Relaxed surfaces of ZrSn4Mg3I18 (P3)

Miller indices refer to the conventional cell with roughly a = 7.6 Å, c = 22.9 Å. A slab's termination, or an adsorbate's site, needn't be the most stable one. Unless it was free, the lattice is the bulk crystal's, which may come from another functional.

A (0001) slab (18 I, 3 Mg, 4 Sn and 1 Zr atoms), relaxed in r2SCAN with the first 8 atoms held:
26
Lattice="7.5372 0 0 -3.7686 6.5274 0 0 0 32.8553" pbc="T T F"
I 1.148 2.327 15.032
I -2.327 4.369 15.032
I 1.179 6.358 15.032
Sn 3.769 2.176 16.726
Zr 0 4.352 16.723
I -1.145 2.325 18.415
I 2.327 4.373 18.415
I -1.183 6.356 18.415
I 1.256 2.18 7.5
I -2.508 4.35 7.5
I 1.253 6.525 7.5
Sn 0 0 9.445
Sn 3.769 2.176 9.441
Sn 0 4.352 9.441
I 2.508 0.004 11.385
I 6.28 2.17 11.385
I 2.518 4.354 11.385
I 5.028 0.003 22.135
I 1.257 2.171 22.135
I 5.02 4.353 22.135
Mg 0 0 23.747
Mg 3.769 2.176 23.746
Mg 0 4.352 23.741
I -1.256 2.178 25.355
I 2.51 4.351 25.355
I -1.254 6.526 25.355

A (0001) slab (18 I, 3 Mg, 4 Sn and 1 Zr atoms), relaxed in r2SCAN with the first 9 atoms held:
26
Lattice="7.5372 0 0 -3.7686 6.5274 0 0 0 32.9415" pbc="T T F"
I 5.028 0.003 14.603
I 1.257 2.171 14.603
I 5.02 4.353 14.603
Mg 0 0 16.215
Mg 3.769 2.176 16.214
Mg 0 4.352 16.21
I -1.256 2.178 17.823
I 2.51 4.351 17.823
I -1.254 6.526 17.823
I 1.153 2.332 7.499
I -2.326 4.363 7.499
I 1.172 6.36 7.499
Sn 3.769 2.176 9.189
Zr 0 4.352 9.197
I -1.14 2.322 10.88
I 2.328 4.379 10.88
I -1.188 6.354 10.88
I 5.024 -0.001 21.561
I 1.256 2.177 21.561
I -2.512 4.351 21.561
Sn 0 0 23.507
Sn 3.769 2.176 23.503
Sn 0 4.352 23.5
I 2.512 0 25.444
I -1.256 2.175 25.444
I 2.513 4.352 25.444

A (11-29) slab (108 I, 18 Mg, 24 Sn and 6 Zr atoms), relaxed in r2SCAN with the first 92 atoms held:
156
Lattice="13.0549 0 0 -6.5274 40.2055 0 0 0 29.7488" pbc="T T F"
I 2.325 30.589 11.75
I 6.356 30.558 11.73
Sn 0 14.022 11.837
Sn 4.352 14.02 11.841
Sn 8.703 14.02 11.84
Zr -2.176 27.468 11.768
Sn 2.176 27.469 11.766
Mg 2.176 0.571 11.914
Mg 6.527 0.571 11.913
Mg 10.879 0.569 11.918
I 2.178 3.555 11.906
I 6.526 3.556 11.907
I 10.878 3.553 11.904
I -2.158 24.597 11.945
I -4.356 37.793 11.925
I 0.003 37.795 11.926
I 4.353 37.788 11.922
I -0.003 10.855 12.127
I 4.35 10.862 12.131
I 8.708 10.858 12.128
I -2.174 20.367 13.576
I 2.17 20.361 13.573
I 6.531 20.358 13.571
I 4.373 33.519 13.614
I -4.2 27.528 13.811
I -0.169 27.554 13.828
Sn -4.352 30.649 13.789
Zr 4.352 30.647 13.791
I -0.171 33.737 13.753
I -4.202 33.769 13.773
I 0.003 0.769 13.95
I 4.353 0.762 13.945
I 8.699 0.766 13.948
Mg 4.352 3.748 13.942
Mg 0 3.751 13.937
Mg 8.703 3.75 13.938
I -0.001 6.735 13.93
I 4.351 6.732 13.928
I 8.706 6.734 13.929
Sn -2.176 17.199 13.864
Sn 2.176 17.199 13.864
Sn 6.527 17.201 13.86
I 4.369 27.776 13.969
I -2.178 14.041 14.154
I 2.18 14.037 14.152
I 6.525 14.034 14.15
I 0.004 23.537 15.594
I 4.354 23.546 15.6
I 8.697 23.541 15.596
I -2.154 36.698 15.638
I 2.327 30.707 15.835
Zr -2.176 33.826 15.815
Sn 2.176 33.828 15.813
I 2.325 36.948 15.797
I 6.356 36.916 15.777
Sn 0 20.38 15.884
Sn 4.352 20.378 15.888
Sn 8.703 20.378 15.887
I 6.358 30.733 15.851
I 2.171 3.946 15.972
I 6.53 3.948 15.973
I 10.881 3.941 15.969
Mg 2.176 6.93 15.961
Mg 6.527 6.93 15.961
Mg 10.879 6.927 15.965
I 2.178 9.913 15.953
I 6.526 9.915 15.954
I 10.878 9.911 15.952
I -2.158 30.955 15.992
I -0.003 17.214 16.174
I 4.35 17.22 16.178
I 8.708 17.216 16.176
I -2.174 26.725 17.624
I 2.17 26.72 17.62
I 6.531 26.717 17.618
I 4.373 39.877 17.662
Sn -4.352 37.007 17.836
Zr 4.352 37.006 17.839
I -4.202 40.127 17.821
I -0.171 40.095 17.8
Sn -2.176 23.557 17.911
Sn 2.176 23.558 17.911
Sn 6.527 23.56 17.908
I -4.2 33.887 17.858
I -0.169 33.913 17.875
I 0.003 7.127 17.997
I 4.353 7.12 17.993
I 8.699 7.125 17.995
Mg 0 10.109 17.984
Mg 4.352 10.106 17.989
Mg 8.703 10.109 17.985
I 4.369 34.134 18.016
I 0.001 10.592 7.509
I 4.352 10.596 7.51
I 8.702 10.593 7.509
I 2.217 24.168 7.641
I 6.33 24.362 7.605
I -4.356 37.279 8.091
I -0.006 37.277 8.094
I 4.346 37.285 8.086
I -2.175 13.64 9.485
I 2.172 13.64 9.485
I 6.53 13.64 9.485
Zr 4.149 24.163 9.554
I 4.32 27.115 9.583
Sn 2.175 10.633 9.653
Sn 6.527 10.633 9.651
Sn 10.88 10.631 9.651
Sn 8.533 24.33 9.745
I -4.261 27.26 9.664
I -0.195 27.385 9.705
I 4.419 21.433 9.802
Mg -2.182 37.941 9.791
Mg 2.172 37.943 9.788
Mg 6.521 37.943 9.787
I -0.002 0.566 9.877
I 4.35 0.564 9.874
I 8.704 0.565 9.876
I 0.001 17.202 11.531
I 4.352 17.207 11.536
I 8.701 17.206 11.531
I -2.27 30.308 11.465
I 6.442 24.38 11.707
I 2.392 24.33 11.82
I -0.002 12.982 17.904
I 4.35 12.983 17.91
I 8.703 12.983 17.906
I -2.177 20.391 18.234
I 2.178 20.381 18.223
I 6.527 20.377 18.221
I 4.405 2.831 19.785
Sn 1.938 40.14 19.751
I 6.321 37.071 19.903
I 2.245 37.201 19.902
Zr 4.126 0.108 20.043
I 2.176 10.088 20.046
I 6.529 10.089 20.047
I 10.879 10.087 20.045
I -2.216 37.358 20.019
Mg 2.182 12.9 20.069
Mg 6.53 12.901 20.071
Mg 10.882 12.9 20.063
Sn -4.348 26.944 20.102
Sn -0.001 26.945 20.097
Sn 4.352 26.944 20.107
I -0.002 23.939 20.265
I 4.349 23.94 20.267
I 8.709 23.939 20.266
I 0.003 13.638 21.725
I 4.355 13.633 21.734
I 8.71 13.636 21.728
I 2.219 0.106 21.981
I -0.196 40.116 21.957
I -2.176 26.986 22.243
I 2.178 26.986 22.242
I 6.526 26.981 22.243

A (11-26) slab (90 I, 15 Mg, 20 Sn and 5 Zr atoms), relaxed in r2SCAN with the first 61 atoms held:
130
Lattice="13.0549 0 0 0 31.2629 0 0 0 29.9604" pbc="T T F"
Zr 4.352 25.785 12.317
Sn 8.703 25.787 12.315
Mg 0 4.824 12.442
Mg 4.352 4.82 12.446
Mg 8.703 4.823 12.442
Sn 0 15.307 12.376
Sn 4.352 15.304 12.379
Sn 8.703 15.305 12.379
I 0.004 18.46 12.705
I 4.354 18.468 12.712
I 8.697 18.463 12.708
I 4.373 28.636 12.701
I 12.884 28.823 12.879
I 8.852 28.85 12.905
I 4.351 7.75 13.012
I 8.706 7.752 13.013
I 13.053 7.753 13.014
I 2.327 25.447 14.333
I 6.358 25.47 14.354
I 2.171 4.62 14.475
I 6.53 4.622 14.477
I 10.881 4.616 14.472
I 10.897 25.659 14.535
I 2.18 14.872 14.65
I 6.525 14.87 14.648
I 10.877 14.876 14.653
Sn 2.176 28.512 14.917
Zr 10.879 28.511 14.919
Mg 2.176 7.549 15.045
Mg 6.527 7.549 15.044
Mg 10.879 7.546 15.048
Sn 2.176 18.03 14.981
Sn 6.527 18.033 14.978
Sn 10.879 18.03 14.982
I 10.901 0.099 15.303
I 2.17 21.189 15.31
I 6.531 21.186 15.307
I 10.881 21.194 15.315
I 2.325 0.313 15.508
I 6.356 0.286 15.482
I 2.178 10.478 15.616
I 6.526 10.479 15.617
I 10.878 10.476 15.614
I 8.855 28.173 16.935
I 12.885 28.195 16.957
I 0.003 7.347 17.08
I 4.353 7.342 17.074
I 8.699 7.345 17.078
I 4.369 28.385 17.138
I 4.35 17.601 17.256
I 8.708 17.598 17.252
I 13.052 17.596 17.25
Zr 4.352 31.236 17.522
Sn 8.703 31.238 17.52
Mg 0 10.275 17.647
Mg 8.703 10.275 17.647
Sn 0 20.759 17.581
Sn 4.352 20.756 17.584
Sn 8.703 20.756 17.584
Mg 4.352 10.271 17.65
I 4.373 2.825 17.906
I 0.003 13.349 7.224
I 4.353 13.354 7.222
I 8.703 13.351 7.225
I 8.702 23.374 7.61
I 12.813 23.621 7.579
I 0.035 2.056 8.092
I 4.388 2.065 8.088
I 8.741 2.06 8.092
I 10.951 20.284 9.165
Sn 2.176 12.763 9.273
Sn 6.53 12.764 9.273
Sn 10.88 12.769 9.283
Zr 10.651 23.003 9.468
Sn 1.973 23.22 9.655
Mg 2.21 2.475 9.858
Mg 6.562 2.474 9.861
Mg 10.912 2.467 9.864
I 2.173 15.663 10.007
I 6.53 15.663 10.008
I 10.88 15.671 10.008
I 10.812 25.895 10.082
I 2.257 26.101 10.237
I 6.325 26.115 10.278
I 2.179 5.235 10.423
I 6.527 5.236 10.424
I 10.879 5.23 10.421
I 12.964 22.81 11.597
I 0.001 12.287 11.736
I 4.352 12.295 11.747
I 8.706 12.288 11.739
I 8.917 22.702 11.735
I 4.297 22.963 11.89
I 4.342 1.985 11.962
I 8.682 1.987 11.968
I 13.047 1.988 11.968
I 8.918 3.054 18.119
I 0.01 13.121 18.084
I 4.359 13.121 18.087
I 8.71 13.121 18.085
I 0 23.787 18.147
I 12.961 2.946 18.192
I 4.351 23.793 18.154
I 8.697 23.789 18.151
I 6.33 30.902 19.558
I 2.273 30.973 19.605
I 2.177 9.888 19.667
I 6.526 9.888 19.667
I 10.879 9.888 19.665
I 10.829 31.118 19.739
I 2.181 20.455 19.966
I 6.525 20.457 19.964
I 10.877 20.457 19.966
Sn 2.001 2.61 20.112
Mg 2.167 12.663 20.191
Mg 6.517 12.661 20.192
Mg 10.868 12.658 20.191
Zr 10.679 2.747 20.361
Sn 2.175 23.374 20.626
Sn 6.527 23.378 20.623
Sn 10.877 23.376 20.627
I 10.982 5.462 20.672
I 4.341 13.103 21.957
I 8.692 13.103 21.955
I 13.044 13.103 21.954
I 12.872 2.135 22.215
I 8.756 2.364 22.246
I 4.35 22.849 22.693
I 8.703 22.846 22.692
I 13.053 22.842 22.692

A (2-1-16) slab (90 I, 15 Mg, 20 Sn and 5 Zr atoms), relaxed in r2SCAN with the first 78 atoms held:
130
Lattice="13.0549 0 0 0 31.2629 0 0 0 31.0706" pbc="T T F"
I 4.35 30.687 12.337
I 8.708 30.69 12.334
I 13.052 30.692 12.332
I 12.885 10.135 12.524
I 8.855 10.158 12.502
I 0.003 20.433 12.512
I 4.353 20.439 12.506
I 8.699 20.436 12.51
I 4.369 9.945 12.705
Mg 2.176 22.457 12.807
Mg 6.527 22.458 12.808
Mg 10.879 22.454 12.804
Sn 2.176 1.676 12.871
Sn 6.527 1.678 12.873
Sn 10.879 1.675 12.87
Sn 2.176 12.158 12.935
Zr 10.879 12.156 12.933
I 4.351 24.479 13.102
I 8.706 24.477 13.104
I 13.053 24.476 13.105
I 4.373 14.366 13.161
I 12.884 14.179 13.339
I 0.004 3.93 13.405
I 4.354 3.922 13.413
I 8.697 3.927 13.408
I 8.852 14.152 13.365
I 2.18 27.964 14.936
I 6.525 27.967 14.934
I 10.877 27.961 14.939
I 2.327 7.432 15.105
I 6.358 7.41 15.126
I 2.171 17.71 15.112
I 6.53 17.708 15.114
I 10.881 17.714 15.109
I 10.897 7.22 15.307
Mg 0 19.732 15.41
Mg 4.352 19.728 15.406
Mg 8.703 19.731 15.41
Zr 4.352 9.43 15.535
Sn 8.703 9.432 15.537
Sn 0 30.216 15.476
Sn 4.352 30.213 15.473
Sn 8.703 30.213 15.473
I 2.178 21.751 15.706
I 6.526 21.75 15.707
I 10.878 21.753 15.705
I 10.901 11.641 15.763
I 6.356 11.454 15.942
I 2.17 1.201 16.011
I 6.531 1.204 16.008
I 10.881 1.197 16.015
I 2.325 11.426 15.968
I 4.35 25.235 17.542
I 8.708 25.238 17.539
I 13.052 25.241 17.537
I 8.855 4.706 17.707
I 12.885 4.684 17.728
I 0.003 14.982 17.717
I 4.353 14.988 17.711
I 8.699 14.984 17.715
I 4.369 4.494 17.91
Mg 2.176 17.006 18.012
Mg 6.527 17.006 18.013
Mg 10.879 17.003 18.009
Sn 2.176 6.706 18.14
Zr 10.879 6.705 18.138
Sn 2.176 27.487 18.076
Sn 6.527 27.49 18.078
Sn 10.879 27.487 18.075
I 4.351 19.027 18.307
I 8.706 19.025 18.309
I 13.053 19.024 18.31
I 4.373 8.915 18.366
I 12.884 8.728 18.544
I 8.852 8.7 18.57
I 0.004 29.741 18.61
I 4.354 29.734 18.618
I 8.697 29.739 18.613
I 4.453 15.57 7.603
I 2.184 2.381 9.854
I 6.522 2.388 9.856
I 10.874 2.354 9.868
I 2.478 12.853 9.88
I 2.174 22.917 9.914
I 6.53 22.916 9.915
I 10.879 22.911 9.915
I 6.514 13.025 9.984
I 2.174 26.8 9.974
I 6.526 26.797 9.971
I 10.878 26.792 9.969
I 10.846 12.693 10.12
Zr 4.186 15.122 10.303
Mg 0.003 25.003 10.339
Mg 4.349 25.005 10.338
Mg 8.7 25.002 10.337
Sn 4.35 4.749 10.49
Sn -0.001 4.752 10.484
Sn 8.707 4.755 10.483
Sn 8.582 14.923 10.505
I 2.221 16.947 10.779
I 6.35 16.99 10.941
I 2.157 6.821 11.006
I 6.542 6.829 10.977
I 10.882 6.81 11.061
I 2.175 22.342 19.929
I 6.528 22.341 19.928
I 10.879 22.341 19.929
I 6.352 1.872 20.126
I 2.223 1.91 20.292
Mg 0 14.461 20.48
Mg 4.349 14.458 20.472
Mg 8.699 14.461 20.483
Sn 0.001 24.407 20.46
Sn 4.351 24.405 20.463
Sn 8.704 24.404 20.46
Sn 8.583 3.941 20.571
Zr 4.186 3.738 20.771
I 2.172 12.665 20.846
I 10.876 12.666 20.843
I 6.526 12.667 20.851
I 2.177 16.548 20.907
I 6.53 16.549 20.906
I 10.878 16.547 20.904
I 10.848 6.166 20.951
I 6.512 5.837 21.086
I 2.174 26.787 21.084
I 6.528 26.79 21.084
I 10.88 26.789 21.086
I 2.478 6.003 21.195
I 4.457 3.284 23.468
